Relaxed point defects in KNbO2 (P63/mmc)

Each is one defect in a periodic cell, named by the atoms that it adds and removes. Nearby atoms may have rearranged, and its site needn't be the most stable one. Unless it was free, the lattice is the bulk crystal's, which may come from another functional.

One K vacancy (K45Nb46O92, charge -1), relaxed in r2SCAN:
183
Lattice="-10.5343 7.8197 0 9.0294 10.4262 0 0 5.2131 -12.8797" pbc="T T T"
K -7.678 13.034 -12.878
K -6.049 15.628 -12.878
K -3.017 15.645 -12.877
K -4.501 18.275 -12.878
K -1.504 18.283 -12.877
O -1.505 9.541 -10.951
O 1.503 9.54 -10.952
O -4.521 9.558 -10.951
O -3.016 12.161 -10.955
O 0 12.158 -10.957
O 3.015 12.161 -10.958
O 6.035 12.175 -10.951
O -1.506 14.769 -10.954
O 1.51 14.771 -10.957
O 4.532 14.778 -10.953
O -6.016 17.377 -10.952
O 3.009 17.382 -10.952
O -0.001 6.934 -10.904
O -3.007 6.951 -10.938
O -9.047 12.175 -10.905
O -6.039 12.17 -10.949
O -7.529 14.769 -10.936
O -4.518 14.771 -10.95
O 7.541 14.782 -10.906
O -3.007 17.378 -10.949
O -0.002 17.379 -10.95
O -1.505 19.99 -10.937
O 1.489 19.996 -10.949
Nb -6.024 8.692 -9.662
Nb -3.011 8.688 -9.658
Nb -0.001 8.684 -9.652
Nb 3.009 8.688 -9.659
Nb -7.532 11.3 -9.65
Nb -4.521 11.296 -9.663
Nb -1.506 11.291 -9.666
Nb 1.505 11.291 -9.668
Nb 4.519 11.297 -9.666
Nb -6.024 13.902 -9.657
Nb -3.012 13.9 -9.664
Nb 0.001 13.9 -9.667
Nb 3.016 13.902 -9.668
Nb 6.025 13.906 -9.653
Nb -4.515 16.509 -9.662
Nb -1.505 16.508 -9.662
Nb 1.507 16.509 -9.664
Nb 4.516 16.509 -9.66
Nb -3.009 19.118 -9.658
Nb -0.001 19.118 -9.657
Nb -1.501 6.081 -9.643
Nb 1.498 6.081 -9.642
Nb -1.506 21.729 -9.643
O -3.016 6.955 -8.361
O 3.012 6.955 -8.36
O -7.525 9.556 -8.366
O -4.519 9.56 -8.369
O -1.509 9.563 -8.366
O 1.507 9.562 -8.367
O 4.515 9.56 -8.372
O -6.018 12.165 -8.365
O -3.011 12.163 -8.373
O 0.001 12.163 -8.376
O 3.011 12.164 -8.377
O 6.018 12.162 -8.369
O -4.514 14.77 -8.37
O -1.504 14.766 -8.374
O 1.508 14.767 -8.377
O 4.512 14.771 -8.37
O -3.011 17.374 -8.371
O 0.001 17.373 -8.371
O 3.008 17.378 -8.371
O -1.505 19.98 -8.363
O -0.002 6.957 -8.347
O -9.029 12.165 -8.348
O 7.521 14.771 -8.349
K -3.011 5.216 -6.437
K 0 5.217 -6.432
K -4.518 7.822 -6.438
K -1.51 7.825 -6.435
K 1.505 7.824 -6.437
K 4.514 7.82 -6.44
K -9.031 10.426 -6.439
K -6.024 10.427 -6.438
K -3.014 10.429 -6.437
K -0.001 10.43 -6.439
K 3.011 10.428 -6.442
K 6.018 10.423 -6.445
K -7.523 13.036 -6.435
K -4.516 13.032 -6.438
K -1.505 13.03 -6.441
K 1.509 13.031 -6.443
K 4.519 13.033 -6.442
K 7.525 13.033 -6.441
K -3.01 15.635 -6.444
K 0.005 15.634 -6.445
K 3.013 15.638 -6.442
K -1.505 18.243 -6.448
K 1.506 18.244 -6.443
O 0 3.479 -4.518
O -4.513 6.082 -4.509
O -1.506 6.087 -4.509
O 1.505 6.086 -4.509
O -9.026 8.688 -4.531
O -6.017 8.689 -4.511
O -3.013 8.692 -4.504
O -0.002 8.693 -4.507
O 3.009 8.69 -4.51
O -7.523 11.298 -4.511
O -4.516 11.296 -4.503
O -1.506 11.297 -4.505
O 1.505 11.297 -4.507
O 4.513 11.295 -4.515
O 7.523 11.294 -4.532
O -6.02 13.9 -4.508
O -3.012 13.897 -4.513
O 0.003 13.897 -4.514
O 3.013 13.899 -4.511
O 6.02 13.904 -4.514
O -4.517 16.504 -4.52
O -1.503 16.502 -4.533
O 1.511 16.504 -4.519
Nb 0 1.73 -3.237
Nb -1.504 4.341 -3.223
Nb 1.503 4.342 -3.222
Nb -6.022 6.95 -3.221
Nb -3.012 6.95 -3.216
Nb -0.001 6.952 -3.218
Nb 3.01 6.951 -3.218
Nb -7.53 9.554 -3.227
Nb -4.521 9.557 -3.212
Nb -1.507 9.559 -3.213
Nb 1.507 9.56 -3.216
Nb 4.519 9.558 -3.224
Nb -6.024 12.162 -3.214
Nb -3.011 12.169 -3.213
Nb 0.001 12.169 -3.214
Nb 3.016 12.164 -3.217
Nb 6.027 12.16 -3.23
Nb -4.514 14.772 -3.221
Nb -1.504 14.776 -3.228
Nb 1.506 14.771 -3.222
Nb 4.519 14.767 -3.218
Nb -3.003 17.379 -3.238
Nb -0.004 17.378 -3.237
O -9.046 8.678 -1.974
O 7.541 11.284 -1.975
O -1.504 16.525 -1.976
O -2.994 3.463 -1.931
O 0 3.47 -1.943
O -4.514 6.077 -1.928
O -1.503 6.08 -1.93
O 1.502 6.081 -1.931
O 4.511 6.083 -1.928
O -6.037 8.681 -1.927
O -3.015 8.688 -1.923
O 0 8.69 -1.926
O 3.013 8.689 -1.93
O 6.024 8.691 -1.944
O -7.54 11.285 -1.929
O -4.52 11.298 -1.922
O -1.505 11.301 -1.923
O 1.511 11.299 -1.925
O 4.534 11.289 -1.931
O -3.008 13.92 -1.928
O 0 13.919 -1.929
O 3.016 13.901 -1.929
O 1.502 16.509 -1.942
K -1.429 2.474 -0.001
K 1.428 2.474 0
K -6.047 5.224 0
K -3.001 5.184 -0.001
K -0.001 5.177 -0.003
K 2.996 5.184 -0.002
K -4.553 7.812 0.001
K -1.512 7.81 -0.001
K 1.512 7.814 -0.003
K 4.543 7.832 -0.002
K 0.007 10.436 0.001
K 3.048 10.434 -0.002
K 6.172 10.426 -0.002
K 4.542 13.022 -0.001
K 1.495 13.063 0.001
K -2.933 15.772 -0.001
K -0.076 15.772 0
